Relaxed structures from a DFT study of randomly placed W vacancies in WSi2 (I4/mmm); 3.2 per 100 lattice sites, or 10% of the W sites

They can include metastable forms, forms that only their symmetry keeps from distorting, and reference structures, such as a clean host or a free molecule. Many lattices were held, and may come from another functional. Learned potentials proposed many of the starting structures, and made any amorphous part.

A periodic cell (126 Si and 57 W atoms), relaxed in PBEsol with the lattice free:
183
Lattice="-11.1111 4.7889 3.9205 6.3473 9.5745 7.8395 1.5869 7.9778 -11.7581" pbc="T T T"
Si 1.603 8.017 -9.117
Si 1.658 11.132 -9.089
Si -1.587 11.184 -9.127
W -0.005 6.381 -7.851
W -3.17 9.585 -7.832
W 0.009 9.589 -7.837
W -6.368 12.769 -7.83
W 3.194 12.773 -7.827
Si 1.651 8.04 -6.586
Si 1.672 11.155 -6.557
Si -1.574 7.979 -6.532
Si -7.93 11.153 -6.528
Si -4.795 11.193 -6.527
Si -1.597 11.163 -6.527
Si 1.601 14.353 -6.534
Si -3.24 6.446 -5.191
Si 0.018 6.395 -5.235
Si -6.297 9.527 -5.18
Si -3.233 9.526 -5.177
Si -0.002 9.588 -5.222
Si 3.164 9.581 -5.208
Si 0.027 12.742 -5.226
Si -6.43 12.815 -5.182
Si -3.175 12.754 -5.225
Si 3.302 12.888 -5.185
Si -6.425 15.892 -5.189
Si 3.223 15.957 -5.201
Si 6.239 15.853 -5.108
W -1.587 4.802 -3.925
W 1.582 4.789 -3.918
W -1.595 7.975 -3.922
W 1.577 7.979 -3.924
W -7.946 11.176 -3.913
W -4.766 11.164 -3.918
W -1.588 11.173 -3.923
W 1.601 11.169 -3.926
W -4.766 14.353 -3.922
W -1.587 14.359 -3.922
W 1.608 14.367 -3.919
W -4.761 17.543 -3.92
W -1.59 17.545 -3.922
W 1.59 17.561 -3.907
W 4.757 17.559 -3.902
Si -0.061 3.164 -2.65
Si -3.242 6.438 -2.656
Si -3.24 9.515 -2.662
Si -6.42 12.819 -2.654
Si 3.234 12.825 -2.66
Si -6.408 15.901 -2.655
Si 3.225 15.908 -2.652
Si -0.023 6.359 -2.605
Si -6.292 9.521 -2.649
Si -9.543 9.564 -2.596
Si 0 9.59 -2.623
Si 3.167 9.578 -2.624
Si -3.172 12.752 -2.613
Si 0.004 12.76 -2.627
Si 6.328 15.923 -2.622
Si -3.188 15.978 -2.606
Si 0.004 15.972 -2.623
Si -4.632 4.657 -1.265
Si -1.658 4.77 -1.27
Si 1.559 4.782 -1.312
Si -7.961 7.971 -1.291
Si -4.777 7.961 -1.289
Si -1.58 7.975 -1.303
Si 1.579 7.972 -1.3
Si -7.928 11.144 -1.306
Si -1.607 11.145 -1.31
Si -4.785 11.189 -1.307
Si 1.606 11.193 -1.313
Si 4.769 11.176 -1.299
Si -4.75 14.362 -1.301
Si -1.585 14.362 -1.294
Si 1.587 14.359 -1.302
Si 4.768 14.371 -1.289
Si -4.83 17.578 -1.276
Si -1.614 17.56 -1.316
Si 1.624 17.561 -1.313
Si 4.77 17.556 -1.303
W -0.003 3.209 0.011
W -6.375 6.385 0.001
W -3.182 6.388 0.008
W 0.005 6.395 0.004
W -6.346 9.573 -0.001
W -3.181 9.557 -0.007
W 0.006 9.585 -0.01
W 3.187 9.572 0.003
W -6.355 12.78 0.006
W -3.169 12.758 0.008
W 0.004 12.763 -0.005
W 3.191 12.77 -0.008
W -6.348 15.949 0.006
W -3.169 15.946 0.003
W 0.011 15.966 0.003
W 3.171 15.959 0.005
W -3.183 19.134 0
W -0.017 19.149 -0.001
Si -1.643 1.673 1.28
Si -4.719 4.734 1.261
Si -1.623 4.732 1.28
Si -7.973 4.789 1.304
Si 1.602 4.816 1.314
Si -7.964 7.966 1.295
Si -4.777 7.969 1.298
Si -1.571 7.979 1.305
Si 1.602 7.988 1.307
Si -7.949 11.161 1.297
Si -4.762 11.17 1.301
Si -1.581 11.165 1.297
Si 1.609 11.159 1.306
Si 4.77 11.163 1.298
Si 1.605 14.341 1.312
Si -4.748 14.364 1.306
Si -1.568 14.385 1.308
Si 4.749 14.389 1.306
Si -1.597 17.546 1.305
Si -4.816 17.604 1.263
Si 1.579 17.564 1.28
Si -6.368 3.2 2.618
Si -9.586 6.35 2.61
Si -6.344 6.358 2.606
Si -3.166 6.386 2.624
Si -0.008 6.362 2.611
Si 3.254 6.434 2.65
Si -6.358 9.562 2.617
Si -3.167 9.572 2.625
Si 0.029 9.578 2.615
Si 3.276 9.58 2.64
Si -6.348 12.754 2.623
Si -3.159 12.76 2.626
Si 0.011 12.771 2.616
Si -3.181 15.974 2.61
Si -3.17 19.156 2.615
Si 3.258 12.714 2.655
Si 6.264 12.705 2.661
Si 0.064 16.009 2.667
W -4.765 4.784 3.911
W -1.596 4.788 3.918
W -7.964 7.965 3.918
W -4.765 7.972 3.912
W -1.565 7.99 3.925
W 1.612 7.972 3.914
W -7.931 11.168 3.912
W -4.763 11.162 3.918
W -1.565 11.166 3.922
W 1.614 11.181 3.917
W -4.775 14.359 3.926
W -1.595 14.363 3.913
W 1.598 14.364 3.925
W -4.758 17.56 3.916
W -1.581 17.555 3.932
Si -9.552 6.372 5.206
Si -6.356 6.379 5.214
Si -3.161 6.387 5.218
Si 3.292 6.471 5.153
Si -6.375 9.545 5.225
Si -3.185 9.594 5.229
Si 0.061 9.579 5.242
Si 3.351 9.574 5.16
Si 3.293 12.681 5.16
Si -6.344 12.766 5.216
Si -3.18 12.778 5.228
Si 0.005 12.784 5.224
Si -3.188 15.937 5.234
Si 0.071 15.982 5.197
Si -4.76 7.984 6.531
Si -1.573 7.994 6.544
Si -1.59 11.163 6.543
Si -1.585 14.384 6.524
Si -4.832 11.223 6.574
Si 1.632 11.186 6.556
Si 4.665 11.26 6.629
Si -4.876 14.358 6.581
W 6.315 9.575 7.831
W -3.199 12.766 7.835
W -0.006 12.77 7.841
W -3.235 15.948 7.849
Si -4.804 11.195 9.101
Si -1.6 11.166 9.138
Si 1.635 11.232 9.108
Si -5.031 14.361 9.109
Si -3.237 12.794 10.441

A periodic cell (126 Si and 57 W atoms), relaxed in PBEsol with the lattice free:
183
Lattice="-11.1447 4.7733 3.9127 6.3733 9.556 7.8277 -1.5908 7.9643 -11.745" pbc="T T T"
Si -1.585 7.953 -9.141
Si -7.951 11.139 -9.133
Si -4.718 11.201 -9.081
W -6.373 9.549 -7.836
W -3.175 9.56 -7.83
W -0.006 9.55 -7.821
W -6.365 12.737 -7.823
Si -4.757 11.192 -6.554
Si -1.688 11.26 -6.625
Si -4.677 14.241 -6.574
Si -4.77 7.978 -6.525
Si -1.588 7.958 -6.521
Si -7.971 11.122 -6.518
Si -11.118 11.169 -6.53
Si 1.583 14.316 -6.524
Si -3.18 6.359 -5.223
Si 0.025 6.403 -5.224
Si -9.614 9.504 -5.178
Si -6.352 9.575 -5.232
Si -3.165 9.584 -5.178
Si -0.106 9.66 -5.172
Si -0.009 12.701 -5.199
Si -9.483 12.8 -5.167
Si -6.421 12.808 -5.173
Si -9.488 15.852 -5.183
Si -6.409 15.881 -5.205
Si 0 15.913 -5.227
Si 3.187 15.925 -5.212
Si -3.087 12.634 -5.137
W -1.585 4.799 -3.919
W -4.804 7.949 -3.912
W -7.968 7.981 -3.917
W -1.6 7.973 -3.911
W -11.143 11.135 -3.92
W -4.768 11.144 -3.916
W 1.595 11.149 -3.929
W -7.95 11.16 -3.907
W -4.769 14.341 -3.929
W -1.595 14.329 -3.924
W 1.602 14.339 -3.916
W -1.581 17.5 -3.913
Si -9.608 9.508 -2.652
Si -3.144 9.607 -2.661
Si -3.136 12.686 -2.658
Si -0.053 12.687 -2.668
Si -6.427 12.809 -2.652
Si -9.496 15.854 -2.66
Si -6.433 15.867 -2.671
Si 0.01 3.201 -2.61
Si -6.393 6.345 -2.607
Si -3.194 6.377 -2.615
Si 0.007 6.376 -2.61
Si -6.362 9.563 -2.604
Si -0.023 9.578 -2.645
Si -9.517 12.805 -2.636
Si 3.181 12.751 -2.617
Si -3.187 15.935 -2.607
Si 0.004 15.923 -2.62
Si 3.202 15.91 -2.613
Si -4.786 4.783 -1.301
Si -1.59 4.775 -1.293
Si 1.625 7.933 -1.267
Si -11.153 7.958 -1.294
Si -7.948 7.951 -1.302
Si -4.763 7.975 -1.299
Si -1.585 7.968 -1.304
Si -7.979 11.125 -1.298
Si -1.579 11.142 -1.3
Si 1.597 11.137 -1.315
Si -4.791 11.164 -1.312
Si -7.969 14.325 -1.299
Si -4.756 14.311 -1.313
Si -1.583 14.336 -1.303
Si 1.587 14.326 -1.311
Si -7.942 17.545 -1.319
Si -4.795 17.496 -1.304
Si -1.599 17.534 -1.308
Si 1.598 17.521 -1.302
Si -4.764 20.71 -1.297
W -3.198 3.189 0
W -0.013 3.186 0.004
W -9.557 6.364 -0.008
W -6.357 6.374 0.001
W -3.164 6.369 0.012
W 0.007 6.363 0.006
W -9.551 9.536 0.004
W 3.182 9.547 -0.006
W -6.37 9.56 0.019
W -3.184 9.563 -0.015
W -0.006 9.564 -0.016
W -9.537 12.737 0.001
W -6.372 12.74 -0.006
W -3.17 12.736 -0.011
W 0.014 12.741 -0.005
W 3.196 12.727 0.002
W -6.376 15.92 -0.007
W -3.19 15.923 0.013
W 0 15.925 -0.003
W 3.182 15.941 -0.007
W -6.346 19.111 0.002
W -3.194 19.109 -0.009
Si -1.594 1.59 1.295
Si -8.008 4.728 1.25
Si -4.78 4.782 1.305
Si -1.591 4.77 1.3
Si 1.662 4.809 1.269
Si -7.949 7.95 1.306
Si 1.645 7.895 1.258
Si -4.775 7.96 1.311
Si -1.583 7.969 1.3
Si -7.966 11.144 1.29
Si -4.774 11.146 1.297
Si -1.585 11.141 1.285
Si 1.599 11.133 1.303
Si -7.945 14.344 1.301
Si -4.788 14.308 1.305
Si 1.6 14.341 1.295
Si 4.84 14.282 1.251
Si -1.603 14.354 1.305
Si -4.774 17.513 1.29
Si -1.583 17.521 1.29
Si -0.025 3.253 2.639
Si -9.563 6.378 2.609
Si -6.367 6.363 2.608
Si 3.184 6.36 2.61
Si -3.194 9.536 2.607
Si 0.032 9.528 2.601
Si 3.216 9.583 2.603
Si -6.432 12.688 2.648
Si -3.179 12.748 2.613
Si 0.001 12.739 2.617
Si 3.188 12.741 2.62
Si -0.004 15.921 2.615
Si -3.129 6.321 2.66
Si -0.038 6.32 2.657
Si -9.488 9.607 2.66
Si -6.405 9.608 2.664
Si -6.307 15.967 2.652
Si -3.238 15.984 2.655
Si -6.307 19.055 2.657
W -7.947 4.789 3.914
W 1.592 4.786 3.911
W -7.955 7.958 3.918
W -4.775 7.95 3.916
W -1.578 7.952 3.907
W 1.629 7.972 3.903
W -1.61 11.122 3.91
W 1.586 11.148 3.912
W -4.768 11.167 3.911
W 4.784 11.162 3.913
W -4.766 14.339 3.913
W -1.587 14.32 3.917
W 1.6 14.332 3.915
Si -0.021 6.339 5.176
Si -9.576 6.392 5.227
Si -6.347 6.383 5.21
Si -3.212 9.514 5.224
Si -6.392 9.619 5.173
Si -0.003 9.563 5.217
Si 3.195 9.564 5.209
Si -6.436 12.683 5.169
Si -3.177 12.75 5.209
Si 0 12.737 5.206
Si 3.186 12.74 5.208
Si -6.288 15.954 5.185
Si -3.234 15.983 5.165
Si -1.591 7.969 6.517
Si 1.592 11.136 6.53
Si 4.8 11.128 6.522
Si -4.708 11.193 6.566
Si -1.65 11.192 6.573
Si -4.742 14.258 6.559
Si -1.66 14.292 6.559
W -6.377 9.542 7.82
W -3.178 9.562 7.834
W 3.193 9.554 7.825
W -6.362 12.716 7.826
W -0.007 12.738 7.822
Si -4.707 11.194 9.092
Si -1.643 11.195 9.082
Si 1.607 11.153 9.134
Si -4.717 14.265 9.078
W -4.76 14.323 11.727

A periodic cell (126 Si and 57 W atoms), relaxed in PBEsol with the lattice free:
183
Lattice="-4.7701 -4.7836 11.7467 -9.5466 9.5701 -0.0014 -6.359 -9.5637 -7.8292" pbc="T T T"
W -6.356 -9.561 -7.827
Si -11.183 -4.828 -6.557
Si -7.958 -7.977 -6.531
Si -14.314 -1.597 -6.53
Si -9.549 -6.376 -5.22
Si -6.35 -6.377 -5.213
Si -12.706 -3.179 -5.21
Si -9.515 -3.174 -5.197
Si -15.891 0.007 -5.213
Si -12.701 0.004 -5.22
W -7.946 -11.152 -3.91
W -11.128 -7.974 -3.904
W -7.944 -7.965 -3.905
W -14.303 -4.777 -3.908
W -11.143 -4.8 -3.922
W -7.952 -4.79 -3.917
W -4.772 -4.79 -3.916
W -14.291 -1.588 -3.915
W -11.1 -1.592 -3.909
W -14.287 1.595 -3.92
W -11.086 1.591 -3.911
Si -9.277 0.035 -2.751
Si -9.482 -3.139 -2.654
Si -9.486 3.154 -2.653
Si -9.535 -9.563 -2.619
Si -12.723 -6.409 -2.605
Si -9.542 -6.368 -2.605
Si -6.359 -6.387 -2.605
Si -15.913 -3.164 -2.611
Si -12.684 -3.168 -2.605
Si -3.198 -3.191 -2.62
Si -6.494 -3.059 -2.644
Si -15.883 0.008 -2.617
Si -12.677 0.007 -2.61
Si -6.541 0.07 -2.646
Si -12.682 3.182 -2.614
Si -11.09 -8.017 -1.261
Si -7.992 -8.023 -1.255
Si -14.3 -4.783 -1.293
Si -11.131 -4.777 -1.31
Si -7.93 -4.785 -1.302
Si -4.795 -4.761 -1.305
Si -14.3 -1.608 -1.304
Si -4.801 -1.589 -1.315
Si -1.603 -1.594 -1.289
Si -17.539 -1.538 -1.258
Si -11.052 -1.541 -1.276
Si -11.022 1.534 -1.273
Si -14.293 1.615 -1.305
Si -4.794 1.584 -1.275
Si -11.123 4.777 -1.318
Si -7.937 4.792 -1.273
Si -8.049 -1.493 -1.199
Si -7.637 1.922 -1.165
W -9.537 -12.738 0.001
W -12.728 -6.384 0
W -9.538 -6.379 0.005
W -6.354 -6.383 0
W -15.901 -3.206 -0.002
W -12.715 -3.183 0.004
W -9.544 -3.204 0.009
W -6.366 -3.18 0
W -3.183 -3.187 -0.002
W -15.886 0.001 -0.003
W -12.709 0.001 0.002
W -6.341 -0.018 0.02
W -3.184 -0.004 0.015
W -12.706 3.198 -0.006
W -9.544 3.213 0
W -3.197 3.175 -0.005
W -9.553 6.381 0.007
Si -8.065 1.483 1.237
Si -11.094 -11.12 1.263
Si -14.418 -8.066 1.272
Si -11.095 -8.015 1.267
Si -8 -8.03 1.26
Si -17.494 -4.779 1.301
Si -14.304 -4.787 1.289
Si -11.15 -4.796 1.3
Si -7.937 -4.794 1.309
Si -4.773 -4.785 1.283
Si -14.311 -1.609 1.301
Si -11.086 -1.557 1.262
Si -4.764 -1.6 1.306
Si -1.591 -1.598 1.296
Si -17.543 -1.539 1.255
Si -8.005 -1.549 1.268
Si -14.306 1.616 1.298
Si -11.072 1.551 1.255
Si -4.847 1.66 1.269
Si -7.883 4.729 1.272
Si -11.134 4.793 1.298
Si -12.74 -9.568 2.606
Si -9.547 -9.57 2.626
Si -15.898 -6.382 2.609
Si -12.742 -6.438 2.597
Si -9.541 -6.382 2.619
Si -6.377 -6.396 2.609
Si -19.088 -3.189 2.615
Si -15.926 -3.168 2.608
Si -12.707 -3.169 2.609
Si -9.546 -3.203 2.616
Si -6.374 -3.174 2.614
Si -3.18 -3.194 2.615
Si -15.901 0.005 2.616
Si -12.731 0.012 2.611
Si -9.552 -0.001 2.633
Si -6.355 0 2.611
Si -3.201 0.019 2.617
Si -12.706 3.183 2.607
Si -9.537 3.21 2.61
Si -6.387 3.167 2.614
Si -9.516 6.363 2.614
W -11.139 -11.161 3.912
W -14.331 -7.99 3.901
W -11.134 -7.979 3.915
W -7.957 -7.978 3.915
W -17.488 -4.788 3.917
W -14.303 -4.776 3.914
W -11.157 -4.795 3.918
W -7.952 -4.782 3.912
W -4.775 -4.786 3.913
W -17.5 -1.585 3.91
W -14.313 -1.593 3.912
W -11.139 -1.591 3.923
W -7.969 -1.593 3.913
W -4.765 -1.595 3.927
W -14.319 1.609 3.909
W -11.127 1.594 3.913
W -7.964 1.588 3.903
W -11.137 4.792 3.917
Si -12.731 -9.569 5.221
Si -9.559 -9.552 5.223
Si -15.879 -6.364 5.228
Si -12.737 -6.386 5.196
Si -9.565 -6.36 5.226
Si -6.373 -6.377 5.214
Si -19.079 -3.189 5.213
Si -15.883 -3.194 5.222
Si -12.716 -3.181 5.224
Si -9.564 -3.214 5.226
Si -6.371 -3.156 5.228
Si -3.181 -3.192 5.215
Si -15.882 -0.012 5.225
Si -12.739 0.02 5.218
Si -9.563 -0.018 5.226
Si -6.365 -0.006 5.223
Si -12.712 3.182 5.217
Si -9.547 3.201 5.216
Si -7.97 -7.968 6.544
Si -7.966 -4.773 6.529
Si -4.791 -4.773 6.533
Si -17.48 -1.582 6.542
Si -14.329 1.619 6.525
Si -11.135 4.786 6.525
Si -11.185 -7.932 6.575
Si -14.205 -4.796 6.556
Si -11.237 -4.775 6.568
Si -14.234 -1.647 6.569
Si -11.173 -1.606 6.582
Si -8.03 -1.55 6.57
Si -4.735 -1.556 6.568
Si -11.077 1.537 6.57
Si -8.01 1.545 6.564
W -9.582 -6.364 7.827
W -6.392 -6.373 7.838
W -9.555 -3.197 7.83
W -6.379 -3.194 7.829
W -15.895 0.018 7.82
W -12.746 0.05 7.827
W -6.375 -0.005 7.828
W -12.745 3.219 7.827
W -9.553 3.175 7.824
Si -11.086 -1.52 9.046
Si -7.986 -4.769 9.142
Si -4.793 -4.775 9.126
Si -8.005 -1.573 9.096
Si -14.321 1.606 9.139
Si -11.105 1.57 9.091
Si -6.372 -3.168 10.429
Si -12.722 3.179 10.439
Si -9.681 -0.127 10.515
W -11.137 1.604 11.742
